Relaxed structures: I4/mmm CaO2(001) on Pnma GeS(100)

6 cells of CaO2(001) on 4 of GeS(100), with [1-20] along [010]; the film is strained by +3.7% and −4.7% in the plane and +0.8% along its normal. The learned potential PET-MAD placed the film on the substrate, for up to three pairs of terminations. DFT then relaxed up to 6 Å on each side of the interface, with the rest of the substrate held and the rest of the film rigid, and the same atoms of each slab alone.

The strained slab of I4/mmm CaO2(001) alone (36 Ca and 72 O atoms), relaxed in r2SCAN+rVV10:
108
Lattice="-7.2042 0 0 -3.6021 -8.8186 0 0 0 32" pbc="T T F"
O -7.662 -7.81 6.921
O -8.864 -4.871 6.92
O -2.861 -1.93 6.921
O -4.671 -6.168 6.952
O -5.87 -3.229 6.955
O -7.071 -0.29 6.957
Ca -9.801 -7.041 7.699
Ca -3.8 -4.105 7.711
Ca -5 -1.166 7.711
Ca -5.607 -8.613 7.777
Ca -6.806 -5.673 7.775
Ca -8.008 -2.733 7.769
O -7.734 -7.824 8.424
O -4.722 -6.507 8.416
O -8.931 -4.885 8.423
O -5.927 -3.568 8.418
O -2.928 -1.946 8.424
O -7.128 -0.633 8.419
O -5.541 -8.313 10.262
O -9.729 -6.892 10.253
O -6.74 -5.376 10.262
O -3.723 -3.949 10.254
O -7.942 -2.436 10.262
O -4.921 -1.011 10.254
Ca -7.08 -0.387 10.943
Ca -7.686 -7.778 11.008
Ca -4.681 -6.27 10.959
Ca -8.887 -4.839 11.006
Ca -5.882 -3.329 10.955
Ca -2.882 -1.9 11.013
O -5.629 -8.639 11.717
O -9.832 -7.169 11.717
O -6.83 -5.699 11.717
O -3.828 -4.229 11.717
O -8.031 -2.76 11.717
O -5.029 -1.29 11.717
O -7.73 -7.904 13.552
O -4.728 -6.434 13.552
O -8.931 -4.964 13.552
O -5.929 -3.494 13.552
O -2.927 -2.025 13.552
O -7.13 -0.555 13.552
Ca -5.629 -8.639 14.306
Ca -9.831 -7.169 14.306
Ca -6.83 -5.699 14.306
Ca -3.828 -4.23 14.306
Ca -8.03 -2.76 14.306
Ca -5.028 -1.29 14.306
O -7.73 -7.904 15.059
O -4.729 -6.434 15.059
O -8.931 -4.964 15.059
O -5.929 -3.495 15.059
O -2.928 -2.025 15.059
O -7.13 -0.555 15.059
O -5.629 -8.639 16.894
O -9.831 -7.169 16.894
O -6.829 -5.699 16.894
O -3.828 -4.229 16.894
O -8.03 -2.76 16.894
O -5.028 -1.29 16.894
Ca -7.73 -7.904 17.648
Ca -4.728 -6.434 17.648
Ca -8.931 -4.965 17.648
Ca -5.929 -3.495 17.648
Ca -2.927 -2.025 17.648
Ca -7.13 -0.555 17.648
O -5.629 -8.639 18.402
O -9.832 -7.169 18.402
O -6.83 -5.699 18.402
O -3.828 -4.229 18.402
O -8.031 -2.76 18.402
O -5.029 -1.29 18.402
O -7.73 -7.904 20.237
O -4.728 -6.434 20.237
O -8.931 -4.964 20.237
O -5.929 -3.494 20.237
O -2.927 -2.025 20.237
O -7.13 -0.555 20.237
Ca -5.635 -8.648 20.973
Ca -9.837 -7.178 20.973
Ca -6.836 -5.708 20.973
Ca -3.834 -4.239 20.973
Ca -8.037 -2.769 20.973
Ca -5.035 -1.299 20.973
O -7.739 -7.915 21.737
O -4.738 -6.445 21.737
O -8.94 -4.975 21.737
O -5.938 -3.505 21.737
O -2.937 -2.036 21.737
O -7.139 -0.566 21.737
O -5.624 -8.642 23.604
O -9.826 -7.172 23.604
O -6.825 -5.702 23.604
O -3.823 -4.232 23.604
O -8.025 -2.762 23.604
O -5.024 -1.293 23.604
Ca -7.73 -7.919 24.295
Ca -4.728 -6.449 24.295
Ca -8.93 -4.979 24.295
Ca -5.929 -3.509 24.295
Ca -2.927 -2.04 24.295
Ca -7.129 -0.57 24.295
O -5.631 -8.662 25.116
O -9.834 -7.192 25.116
O -6.832 -5.723 25.116
O -3.83 -4.253 25.116
O -8.033 -2.783 25.116
O -5.031 -1.313 25.116
